Relaxed point defects in Ba2AgLi3Te4 (P-3m1)

Each is one defect in a periodic cell, named by the atoms that it adds and removes. Nearby atoms may have rearranged, and its site needn't be the most stable one. Unless it was free, the lattice is the bulk crystal's, which may come from another functional.

Ba in place of one Te atom (Ag6Ba13Li18Te23, charge +3, atomic moments summing to 0.2 μB), relaxed in r2SCAN+rVV10:
60
Lattice="4.7461 -8.2204 0 -4.7461 -8.2204 0 0 0 -23.7451" pbc="T T T"
Te 0.007 -13.775 -21.701
Te 2.479 -9.557 -21.703
Te 0.005 -5.503 -21.717
Li 2.223 -6.8 -20.752
Ag 0.553 -11.264 -20.615
Li -0.83 -3.341 -20.486
Ba -3.939 -8.663 -20.368
Li -2.303 -5.747 -20.441
Li -0.126 -13.544 -18.807
Li 2.246 -9.561 -18.787
Ag 0.149 -5.666 -18.789
Te 2.54 -6.921 -18.022
Te -2.351 -6.847 -17.96
Te 0.077 -2.764 -17.984
Te 0.068 -10.973 -17.909
Li -2.199 -9.627 -17.714
Ba 0.172 -8.164 -15.658
Ba 2.431 -4.234 -15.688
Ba -2.308 -4.093 -15.665
Ba 0.01 -16.386 -15.65
Te -2.318 -9.633 -13.86
Te 0.062 -13.717 -13.682
Te 2.485 -9.604 -13.668
Te 0.046 -5.498 -13.658
Ag 0.058 -10.906 -12.913
Li -2.286 -6.844 -12.769
Li 0.077 -2.807 -12.759
Li 2.395 -6.829 -12.713
Li 0.038 -13.654 -10.886
Li -2.308 -9.617 -10.941
Li 2.398 -9.609 -10.873
Ag 0.028 -5.553 -10.709
Te 0.027 -10.952 -10.099
Te -2.388 -6.878 -10.08
Te 0.047 -2.736 -10.067
Te 2.455 -6.86 -10.043
Ba -2.343 -12.332 -7.983
Ba -4.712 -8.238 -7.97
Ba 0.025 -8.244 -7.979
Ba -2.352 -4.117 -7.994
Te 0.014 -13.718 -5.885
Te -2.392 -9.61 -5.869
Te 2.443 -9.601 -5.864
Te 0.012 -5.506 -5.881
Ag 0.032 -10.919 -5.199
Li -2.342 -6.853 -5.074
Li 2.361 -6.846 -5.064
Li 0.018 -2.818 -5.061
Li -0.026 -13.611 -3.205
Li -2.329 -9.634 -3.195
Li 2.285 -9.637 -3.192
Ag -0.062 -5.514 -3.084
Te -2.426 -6.855 -2.271
Te -0.015 -10.949 -2.2
Te 2.306 -6.803 -2.216
Te -0.007 -2.757 -2.249
Ba 4.668 -8.243 -0.463
Ba -2.377 -4.155 -0.265
Ba -0.088 -8.238 -0.206
Ba 2.339 -4.095 -0.21

Ba in place of one Te atom (Ag6Ba13Li18Te23, charge -1, atomic moments summing to 0.3 μB), loosely relaxed in r2SCAN+rVV10:
60
Lattice="4.7461 -8.2204 0 -4.7461 -8.2204 0 0 0 -23.7451" pbc="T T T"
Ba 0.009 -8.413 -23.674
Te 0.003 -14.234 -21.93
Te 0.005 -5.641 -21.675
Te -2.402 -9.828 -21.573
Te 2.409 -9.834 -21.579
Li -2.221 -7.018 -20.824
Li 2.209 -7.034 -20.812
Li -0.003 -3 -20.569
Ba 0.008 -11.789 -19.751
Li -0.002 -15.728 -19.386
Ag -0.004 -7.999 -19.161
Li -2.372 -9.201 -18.659
Li 2.356 -9.178 -18.64
Te -2.525 -6.356 -18.111
Te 2.533 -6.344 -18.103
Te -0.019 -2.222 -17.921
Ag -0.021 -10.124 -17.351
Ba 0.003 -15.99 -15.79
Ba -2.403 -11.93 -15.822
Ba 2.367 -11.935 -15.821
Ba 0 -7.652 -15.753
Te -0.019 -13.324 -13.66
Te -2.439 -9.183 -13.659
Te 2.437 -9.175 -13.658
Te -0.017 -5.05 -13.585
Ag 0.004 -10.486 -13.022
Li -2.367 -6.472 -12.784
Li 2.334 -6.466 -12.778
Li -0.006 -2.374 -12.782
Li -0.001 -13.499 -10.934
Li -2.328 -9.45 -10.939
Li 2.339 -9.447 -10.937
Ag -0.007 -5.406 -10.75
Te 0.007 -10.83 -10.04
Te -2.422 -6.726 -10
Te 2.424 -6.722 -9.997
Te 0.011 -2.59 -9.978
Ba 0.002 -16.348 -7.901
Ba -2.366 -12.238 -7.918
Ba 2.375 -12.233 -7.916
Ba 0.006 -8.143 -7.928
Te -0.001 -13.653 -5.775
Te -2.413 -9.538 -5.804
Te 2.427 -9.527 -5.8
Te 0.003 -5.455 -5.802
Ag 0.017 -10.837 -5.029
Li 0.007 -2.77 -4.956
Li -2.332 -6.815 -4.881
Li 2.342 -6.809 -4.874
Li -2.324 -9.786 -3.052
Li 0.01 -13.832 -2.996
Li 2.352 -9.779 -3.048
Ag 0 -5.854 -2.907
Te 0.018 -3.02 -2.243
Te 0.011 -11.118 -2.139
Te -2.429 -7.088 -2.132
Te 2.444 -7.074 -2.123
Ba 0.007 -0.439 -0.072
Ba -2.352 -4.33 -0.034
Ba 2.372 -4.322 -0.024

Ba in place of one Li atom (Ag6Ba13Li17Te24, charge +1), relaxed in r2SCAN+rVV10:
60
Lattice="4.7461 -8.2204 0 -4.7461 -8.2204 0 0 0 -23.7451" pbc="T T T"
Te -2.435 -10.028 -22.013
Te 0.078 -14.031 -21.608
Te 2.304 -9.791 -21.565
Te -0.015 -5.573 -21.544
Ag -0.093 -11.331 -21.057
Li 2.42 -6.916 -20.745
Li 0.195 -2.847 -20.636
Li -2.493 -4.535 -19.945
Ba -0.921 -8.325 -19.743
Li -0.284 -13.694 -18.85
Li 2.48 -9.597 -18.762
Ag -0.066 -5.223 -18.533
Te 0.123 -11.014 -18.018
Te 2.198 -6.856 -17.949
Te 0.044 -2.534 -17.9
Te -2.567 -6.451 -17.697
Ba -2.381 -12.224 -15.809
Ba -0.064 -16.301 -15.741
Ba 2.391 -12.088 -15.599
Ba -0.095 -8.135 -15.641
Te -0.042 -13.586 -13.682
Te -2.502 -9.533 -13.678
Te -0.005 -5.397 -13.665
Te 2.364 -9.399 -13.582
Ag -0.043 -10.782 -12.882
Li -2.394 -6.736 -12.768
Li 2.323 -6.682 -12.719
Li -0.047 -2.709 -12.725
Li -0.023 -13.675 -10.899
Li -2.369 -9.643 -10.896
Li 2.323 -9.614 -10.838
Ag -0.025 -5.589 -10.747
Te -0.023 -10.992 -10.03
Te -2.44 -6.911 -10.042
Te 2.4 -6.881 -9.995
Te -0.016 -2.781 -10.005
Ba -0.024 -8.293 -7.915
Ba -2.393 -4.188 -7.93
Ba 2.352 -4.165 -7.908
Ba -0.01 -0.074 -7.916
Te -0.021 -13.801 -5.835
Te -2.435 -9.681 -5.79
Te 2.407 -9.693 -5.83
Te -0.025 -5.588 -5.802
Ag -0.006 -10.996 -5.085
Li 2.327 -6.959 -4.992
Li -2.368 -6.946 -4.94
Li -0.014 -2.909 -4.925
Li -0.007 -13.86 -3.114
Li 2.348 -9.876 -3.107
Li -2.363 -9.834 -3.058
Ag -0.02 -5.784 -2.948
Te -0.001 -11.181 -2.172
Te -2.454 -7.058 -2.161
Te 2.414 -7.147 -2.247
Te -0.005 -2.977 -2.141
Ba -0.028 -8.432 -0.185
Ba 2.376 -4.486 -0.185
Ba -2.378 -4.345 -0.093
Ba -0.027 -0.258 -0.082

Ba in place of one Ag atom (Ag5Ba13Li18Te24, charge +1), relaxed in r2SCAN+rVV10:
60
Lattice="4.7461 -8.2204 0 -4.7461 -8.2204 0 0 0 -23.7451" pbc="T T T"
Te 0.005 -14.039 -21.735
Te -2.595 -9.424 -21.729
Te 2.573 -9.442 -21.728
Te 0.008 -5.448 -21.618
Ba -0.025 -11.041 -20.744
Li -2.296 -6.824 -20.702
Li 2.301 -6.835 -20.705
Li -0.008 -2.768 -20.714
Li 0.005 -13.904 -18.738
Li -2.54 -9.478 -18.74
Li 2.542 -9.482 -18.745
Ag -0.006 -5.529 -18.714
Te -2.391 -6.841 -17.901
Te 2.395 -6.838 -17.904
Te 0.005 -2.736 -17.91
Te 0.009 -10.94 -17.593
Ba 0.004 -16.433 -15.737
Ba 0.005 -8.159 -15.675
Ba -2.324 -4.126 -15.685
Ba 2.332 -4.127 -15.688
Te -0.003 -13.716 -13.675
Te -2.423 -9.592 -13.663
Te 2.429 -9.584 -13.66
Te 0.002 -5.487 -13.582
Ag 0.011 -10.896 -12.914
Li -2.366 -6.843 -12.743
Li 2.366 -6.839 -12.74
Li 0.002 -2.784 -12.725
Li 0.002 -13.64 -10.911
Li -2.348 -9.606 -10.898
Li 2.356 -9.602 -10.895
Ag -0.01 -5.544 -10.695
Te 0.003 -10.949 -10.047
Te -2.429 -6.859 -10.012
Te 2.427 -6.851 -10.009
Te 0.005 -2.722 -9.998
Ba -2.364 -12.326 -7.942
Ba 2.364 -12.325 -7.942
Ba 0.001 -8.238 -7.938
Ba -0.001 -0.004 -7.914
Te -0.003 -5.497 -5.86
Te -0.004 -13.7 -5.836
Te -2.412 -9.603 -5.815
Te 2.414 -9.596 -5.81
Ag 0.007 -10.905 -5.063
Li -2.353 -6.838 -5.006
Li 2.346 -6.834 -5.004
Li -0.001 -2.815 -4.987
Li -0.001 -13.599 -3.121
Li -2.319 -9.627 -3.103
Li 2.322 -9.624 -3.099
Ag -0.014 -5.557 -3.022
Te -2.412 -6.836 -2.246
Te 2.399 -6.822 -2.243
Te 0.007 -2.793 -2.221
Te 0.005 -10.934 -2.088
Ba -0.014 -0.053 -0.295
Ba -0.007 -8.111 -0.143
Ba -2.318 -4.171 -0.131
Ba 2.32 -4.161 -0.131

Li in place of one Ba atom (Ag12Ba23Li37Te48, charge -1), relaxed in r2SCAN+rVV10:
120
Lattice="0 0 -15.8301 0 -16.4409 0 -14.2382 -8.2204 0" pbc="T T T"
Li -14.207 -24.618 -15.797
Te -0.003 -13.865 -13.784
Te -12.002 -9.525 -13.783
Te -2.241 -1.305 -13.782
Te -11.852 -17.828 -13.731
Te -7.121 -17.804 -13.733
Te -9.511 -13.725 -13.731
Te -4.754 -13.71 -13.707
Te -7.125 -9.584 -13.732
Te -2.393 -9.609 -13.732
Te -9.491 -5.491 -13.707
Te -4.733 -5.503 -13.73
Te -0.004 -5.497 -13.702
Ag -0.003 -11.094 -13.016
Ag -9.606 -10.908 -13.02
Ag -4.635 -2.684 -13.019
Li -2.375 -15.083 -12.851
Li -0.004 -2.757 -12.852
Li -9.488 -19.233 -12.831
Li -11.903 -15.064 -12.83
Li -7.091 -15.057 -12.829
Li -4.756 -11.013 -12.832
Li -11.87 -6.862 -12.85
Li -7.153 -6.835 -12.83
Li -2.342 -6.845 -12.83
Li -11.909 -17.85 -10.97
Li -7.076 -17.847 -10.97
Li -9.496 -13.658 -10.969
Li -0.003 -13.68 -11.017
Li -11.844 -9.617 -11.019
Li -7.168 -9.626 -10.97
Li -2.335 -9.629 -10.971
Li -4.749 -5.437 -10.968
Li -2.401 -1.396 -11.02
Ag -4.747 -13.715 -10.805
Ag -9.499 -5.496 -10.805
Ag -0.004 -5.488 -10.795
Te -9.493 -19.161 -10.055
Te -11.843 -15.1 -10.053
Te -7.15 -15.097 -10.051
Te -2.352 -15.097 -10.053
Te -9.5 -10.967 -10.072
Te -0.004 -10.976 -10.072
Te -4.752 -10.939 -10.055
Te -11.893 -6.877 -10.052
Te -7.097 -6.877 -10.052
Te -2.402 -6.88 -10.052
Te -4.745 -2.747 -10.071
Te -0.003 -2.72 -10.054
Ba -11.875 -20.573 -7.928
Ba -9.495 -16.453 -7.934
Ba -4.739 -16.453 -7.93
Ba -2.371 -12.351 -7.93
Ba -11.873 -12.335 -7.93
Ba -7.121 -12.345 -7.932
Ba -9.507 -8.233 -7.93
Ba -4.751 -8.231 -7.934
Ba -0.004 -8.231 -7.933
Ba -7.124 -4.125 -7.931
Ba -2.372 -4.115 -7.929
Ba -0.005 -0.013 -7.929
Te -11.843 -17.804 -5.81
Te -7.151 -17.812 -5.808
Te -9.489 -13.745 -5.806
Te -4.743 -13.717 -5.785
Te -0.006 -13.742 -5.799
Te -11.896 -9.588 -5.799
Te -7.095 -9.59 -5.81
Te -2.401 -9.583 -5.809
Te -9.504 -5.497 -5.781
Te -4.755 -5.524 -5.806
Te -0.002 -5.491 -5.786
Te -2.351 -1.367 -5.798
Ag -9.496 -10.972 -5.057
Ag -0.002 -10.972 -5.056
Ag -4.749 -2.751 -5.056
Li -9.5 -19.246 -4.89
Li -11.909 -15.054 -4.889
Li -7.075 -15.061 -4.891
Li -4.745 -11.025 -4.891
Li -7.17 -6.84 -4.889
Li -2.336 -6.833 -4.888
Li -2.401 -15.067 -4.833
Li -11.849 -6.848 -4.831
Li -0.003 -2.789 -4.836
Li -7.092 -17.851 -3.03
Li -11.904 -17.837 -3.03
Li -9.488 -13.672 -3.029
Li -0.006 -13.707 -3.001
Li -11.872 -9.606 -3.001
Li -7.152 -9.629 -3.03
Li -2.341 -9.616 -3.029
Li -4.759 -5.452 -3.028
Li -2.372 -1.383 -3
Ag -4.632 -13.787 -2.838
Ag -9.618 -5.568 -2.835
Ag -0.004 -5.361 -2.841
Te -9.492 -10.973 -2.152
Te -0.002 -10.965 -2.152
Te -4.753 -2.753 -2.153
Te -9.513 -19.185 -2.13
Te -2.241 -15.16 -2.07
Te -11.852 -15.077 -2.128
Te -7.121 -15.103 -2.132
Te -4.733 -10.964 -2.132
Te -12.011 -6.941 -2.064
Te -7.129 -6.882 -2.128
Te -2.393 -6.853 -2.127
Te -0.003 -2.599 -2.075
Ba -11.902 -20.62 -0.017
Ba -9.495 -16.453 -0.018
Ba -4.679 -16.453 -0.015
Ba -2.342 -12.402 -0.019
Ba -11.906 -12.28 -0.018
Ba -7.122 -12.343 -0.018
Ba -9.564 -8.233 -0.014
Ba -4.749 -8.232 -0.018
Ba -0.004 -8.229 -0.017
Ba -7.123 -4.123 -0.017
Ba -2.338 -4.057 -0.016
